Relaxed crystal structures

Ba2ZrO4 (I4/mmm), relaxed in r2SCAN0:
{"group": "I4/mmm", "cell": {"a": 4.175, "c": 13.423}, "sites": [["Ba", "4e", 0, 0, 0.3525], ["Zr", "2a", 0, 0, 0], ["O", "4c", 0, 0.5, 0], ["O", "4e", 0, 0, 0.1567]]}

Ba16YZr7O32 (P4/mmm), relaxed in r2SCAN0:
{"group": "P4/mmm", "cell": {"a": 8.403, "c": 13.392}, "sites": [["Ba", "2g", 0, 0, 0.3567], ["Ba", "2h", 0.5, 0.5, 0.3531], ["Ba", "4i", 0, 0.5, 0.3522], ["Ba", "8r", 0.2524, 0.2524, 0.1462], ["Y", "1a", 0, 0, 0], ["Zr", "1c", 0.5, 0.5, 0], ["Zr", "2f", 0, 0.5, 0], ["Zr", "4k", 0.2505, 0.2505, 0.5], ["O", "2g", 0, 0, 0.1658], ["O", "2h", 0.5, 0.5, 0.1573], ["O", "4i", 0, 0.5, 0.1582], ["O", "4l", 0.2577, 0, 0], ["O", "4m", 0.2486, 0, 0.5], ["O", "4n", 0.2515, 0.5, 0], ["O", "4o", 0.2501, 0.5, 0.5], ["O", "8r", 0.25, 0.25, 0.3434]]}

Ba16YZr7O32 (P4/mmm), relaxed in r2SCAN:
{"group": "P4/mmm", "cell": {"a": 8.444, "c": 13.45}, "sites": [["Ba", "2g", 0, 0, 0.3551], ["Ba", "2h", 0.5, 0.5, 0.3526], ["Ba", "4i", 0, 0.5, 0.3525], ["Ba", "8r", 0.2508, 0.2508, 0.1464], ["Y", "1a", 0, 0, 0], ["Zr", "1c", 0.5, 0.5, 0], ["Zr", "2f", 0, 0.5, 0], ["Zr", "4k", 0.2505, 0.2505, 0.5], ["O", "2g", 0, 0, 0.1678], ["O", "2h", 0.5, 0.5, 0.1577], ["O", "4i", 0, 0.5, 0.1586], ["O", "4l", 0.258, 0, 0], ["O", "4m", 0.2498, 0, 0.5], ["O", "4n", 0.2512, 0.5, 0], ["O", "4o", 0.2501, 0.5, 0.5], ["O", "8r", 0.2506, 0.2506, 0.3431]]}

Ba16Zr7VO32 (P4/mmm), relaxed in r2SCAN0:
{"group": "P4/mmm", "cell": {"a": 8.31, "c": 13.372}, "sites": [["Ba", "2g", 0, 0, 0.35], ["Ba", "2h", 0.5, 0.5, 0.3523], ["Ba", "4i", 0, 0.5, 0.3513], ["Ba", "8r", 0.2534, 0.2534, 0.1439], ["Zr", "1a", 0, 0, 0], ["Zr", "2f", 0, 0.5, 0], ["Zr", "4k", 0.2501, 0.2501, 0.5], ["V", "1c", 0.5, 0.5, 0], ["O", "2g", 0, 0, 0.1567], ["O", "2h", 0.5, 0.5, 0.139], ["O", "4i", 0, 0.5, 0.1567], ["O", "4l", 0.2503, 0, 0], ["O", "4m", 0.2507, 0, 0.5], ["O", "4n", 0.2553, 0.5, 0], ["O", "4o", 0.2524, 0.5, 0.5], ["O", "8r", 0.2528, 0.2528, 0.3424]]}

Ba16Zr7RuO32 (P4/mmm), relaxed in r2SCAN0:
{"group": "P4/mmm", "cell": {"a": 8.316, "c": 13.378}, "sites": [["Ba", "2g", 0, 0, 0.3505], ["Ba", "2h", 0.5, 0.5, 0.352], ["Ba", "4i", 0, 0.5, 0.3516], ["Ba", "8r", 0.2529, 0.2529, 0.1446], ["Zr", "1a", 0, 0, 0], ["Zr", "2f", 0, 0.5, 0], ["Zr", "4k", 0.2501, 0.2501, 0.5], ["Ru", "1c", 0.5, 0.5, 0], ["O", "2g", 0, 0, 0.1568], ["O", "2h", 0.5, 0.5, 0.1462], ["O", "4i", 0, 0.5, 0.1566], ["O", "4l", 0.2502, 0, 0], ["O", "4m", 0.2505, 0, 0.5], ["O", "4n", 0.2533, 0.5, 0], ["O", "4o", 0.2518, 0.5, 0.5], ["O", "8r", 0.2521, 0.2521, 0.3425]]}

Ba16MnZr7O32 (P4/mmm), relaxed in r2SCAN0:
{"group": "P4/mmm", "cell": {"a": 8.279, "c": 13.404}, "sites": [["Ba", "2g", 0, 0, 0.3507], ["Ba", "2h", 0.5, 0.5, 0.3495], ["Ba", "4i", 0, 0.5, 0.3514], ["Ba", "8r", 0.2449, 0.2449, 0.1448], ["Mn", "1a", 0, 0, 0], ["Zr", "1c", 0.5, 0.5, 0], ["Zr", "2f", 0, 0.5, 0], ["Zr", "4k", 0.2498, 0.2498, 0.5], ["O", "2g", 0, 0, 0.1441], ["O", "2h", 0.5, 0.5, 0.1561], ["O", "4i", 0, 0.5, 0.1555], ["O", "4l", 0.238, 0, 0], ["O", "4m", 0.2485, 0, 0.5], ["O", "4n", 0.2486, 0.5, 0], ["O", "4o", 0.2493, 0.5, 0.5], ["O", "8r", 0.2477, 0.2477, 0.3425]]}
